Relaxed surfaces of La2Cu7Ga3 (P2/m)

Miller indices refer to the conventional cell with roughly a = 5.3 Å, b = 4.2 Å, c = 9.1 Å, beta = 90.8°. A slab's termination, or an adsorbate's site, needn't be the most stable one. Unless it was free, the lattice is the bulk crystal's, which may come from another functional.

A (001) slab (14 Cu, 6 Ga and 4 La atoms), relaxed in r2SCAN with the first 12 atoms held:
24
Lattice="4.1698 0 0 0 5.2154 0 0 0 32.1798" pbc="T T F"
La 0 1.292 12.326
Ga 2.085 3.951 12.268
Cu 0 3.914 13.842
Ga 2.085 2.551 14.587
Cu 2.085 5.158 14.587
Cu 0 1.188 15.332
La 0 3.809 16.848
Ga 2.085 1.15 16.906
Cu 0 1.203 18.378
Cu 2.085 2.494 19.101
Cu 2.085 5.101 19.101
Cu 0 3.785 19.824
La 0 3.923 7.846
Ga 2.085 1.287 7.977
Cu 0 1.315 9.391
Cu 2.085 2.64 10.066
Cu 2.085 5.172 10.065
Cu 0 3.895 10.785
Ga 2.085 3.813 21.297
La 0 1.188 21.354
Cu 0 3.849 23.3
Cu 2.085 5.159 23.514
Ga 2.085 2.511 23.638
Cu 0 1.195 24.101

A (001) slab (14 Cu, 6 Ga and 4 La atoms), relaxed in r2SCAN with the first 12 atoms held:
24
Lattice="4.1698 0 0 0 5.2154 0 0 0 32.2238" pbc="T T F"
Cu 0 3.914 12.312
Ga 2.085 2.551 13.057
Cu 2.085 5.158 13.057
Cu 0 1.188 13.801
La 0 3.809 15.318
Ga 2.085 1.15 15.376
Cu 0 1.203 16.848
Cu 2.085 2.494 17.571
Cu 2.085 5.101 17.571
Cu 0 3.785 18.294
La 0 1.178 19.824
Ga 2.085 3.837 19.766
Cu 0 1.294 8.037
Cu 2.085 0.045 8.626
Cu 2.085 2.545 8.646
Cu 0 3.901 8.998
Ga 2.085 3.937 10.749
La 0 1.291 10.78
Cu 0 3.789 21.332
Cu 2.085 5.036 22.039
Ga 2.085 2.465 22.101
Cu 0 1.051 22.795
Ga 2.085 1.021 24.289
La 0 3.678 24.321

A (10-1) slab (21 Cu, 9 Ga and 6 La atoms), relaxed in r2SCAN with the first 12 atoms held:
36
Lattice="4.1698 0 0 0 10.3698 0 0 0 27.7771" pbc="T T F"
Cu 0 5.163 12.412
Cu 0 10.351 12.361
Ga 2.085 1.29 13.04
Cu 2.085 3.902 13.129
Cu 2.085 9.087 13.129
Ga 2.085 6.515 13.219
Cu 0 2.642 13.846
Cu 0 7.823 13.898
La 0 0.031 15.383
Ga 2.085 2.619 15.4
La 0 5.207 15.416
Cu 2.085 7.804 15.4
Cu 0 2.591 8.067
Cu 0 7.794 8.102
Ga 2.085 3.898 8.497
Cu 2.085 1.339 8.648
Cu 2.085 6.548 8.665
Ga 2.085 9.1 8.661
Cu 0 5.228 8.817
Cu 0 0.04 9.074
La 0 2.607 10.84
Cu 2.085 10.366 10.829
Ga 2.085 5.151 10.854
La 0 7.742 10.867
Cu 0 7.805 16.913
Cu 0 2.586 16.954
Ga 2.085 9.1 17.639
Cu 2.085 1.354 17.669
Ga 2.085 3.91 17.737
Cu 2.085 6.584 17.654
Cu 0 0.108 18.367
Cu 0 5.323 18.367
Cu 2.085 5.327 19.743
Ga 2.085 0.118 19.904
La 0 2.652 19.926
La 0 7.916 19.927

A (100) slab (28 Cu, 12 Ga and 8 La atoms), relaxed in r2SCAN:
48
Lattice="8.3396 0 0 0 9.029 0 0 0 26.0699" pbc="T T F"
Cu 2.085 8.985 8.14
Ga 6.255 4.528 8.154
La 0.03 2.259 9.01
La 4.14 2.259 9.01
Cu 4.188 5.409 9.239
Cu 8.321 5.409 9.239
Ga 6.255 6.902 9.15
Ga 2.085 6.686 9.313
Cu 0.038 8.16 9.31
Cu 4.132 8.16 9.31
Cu 6.255 0.027 10.331
Cu 2.085 4.455 10.314
Cu 2.085 8.991 10.505
Cu 6.255 4.568 10.594
Ga 2.085 2.225 11.549
Ga 6.255 2.191 11.556
Cu 0.017 3.76 11.581
Cu 4.153 3.76 11.581
Cu 4.178 0.738 11.65
Cu 8.332 0.738 11.65
La 4.21 6.785 11.875
La 8.299 6.785 11.875
Cu 2.085 0.038 13.04
Cu 6.255 0.028 13.03
Ga 2.085 4.59 12.96
Ga 6.255 4.505 13.11
La 0.04 2.31 14.195
La 4.129 2.31 14.195
Cu 0.008 8.357 14.42
Cu 4.162 8.357 14.42
Cu 4.187 5.335 14.489
Cu 8.322 5.335 14.489
Ga 2.085 6.904 14.514
Ga 6.255 6.87 14.521
Cu 2.085 4.526 15.476
Cu 6.255 0.103 15.564
Cu 2.085 0.039 15.739
Cu 6.255 4.64 15.756
Cu 4.208 0.935 16.76
Cu 8.301 0.935 16.76
Ga 6.255 2.409 16.757
Cu 0.018 3.686 16.831
Cu 4.152 3.686 16.831
Ga 2.085 2.193 16.92
La 4.2 6.836 17.06
La 8.31 6.836 17.06
Cu 6.255 0.11 17.93
Ga 2.085 4.567 17.916

A (10-2) slab (21 Cu, 9 Ga and 6 La atoms), relaxed in r2SCAN with the first 12 atoms held:
36
Lattice="4.1698 0 0 0 13.7093 0 0 0 25.3588" pbc="T T F"
La 0 12.241 11.255
Ga 2.085 5.365 11.36
Cu 0 9.27 11.821
Ga 2.085 0.967 12.128
Cu 2.085 7.822 12.128
Cu 0 6.374 12.434
Ga 2.085 10.279 12.895
La 0 3.404 13.001
Cu 0 0.432 13.586
Cu 2.085 5.86 13.845
Cu 2.085 12.714 13.845
Cu 0 11.288 14.104
La 0 2.564 7.971
Ga 2.085 9.438 8.123
Cu 0 13.114 8.576
Ga 2.085 4.821 8.79
Cu 2.085 11.826 8.839
Cu 0 10.442 8.924
Ga 2.085 0.589 9.311
La 0 7.258 9.403
Cu 0 4.358 10.219
Cu 2.085 2.888 10.446
Cu 2.085 9.782 10.486
Cu 0 1.481 10.715
La 0 8.29 14.577
Ga 2.085 1.399 14.737
Cu 2.085 3.899 15.495
Cu 0 5.264 15.475
Ga 2.085 10.856 15.611
Cu 0 2.592 15.859
Ga 2.085 6.302 16.319
La 0 13.217 16.442
Cu 0 10.028 16.761
Cu 2.085 1.938 17.038
Cu 2.085 8.721 16.983
Cu 0 7.394 17.198
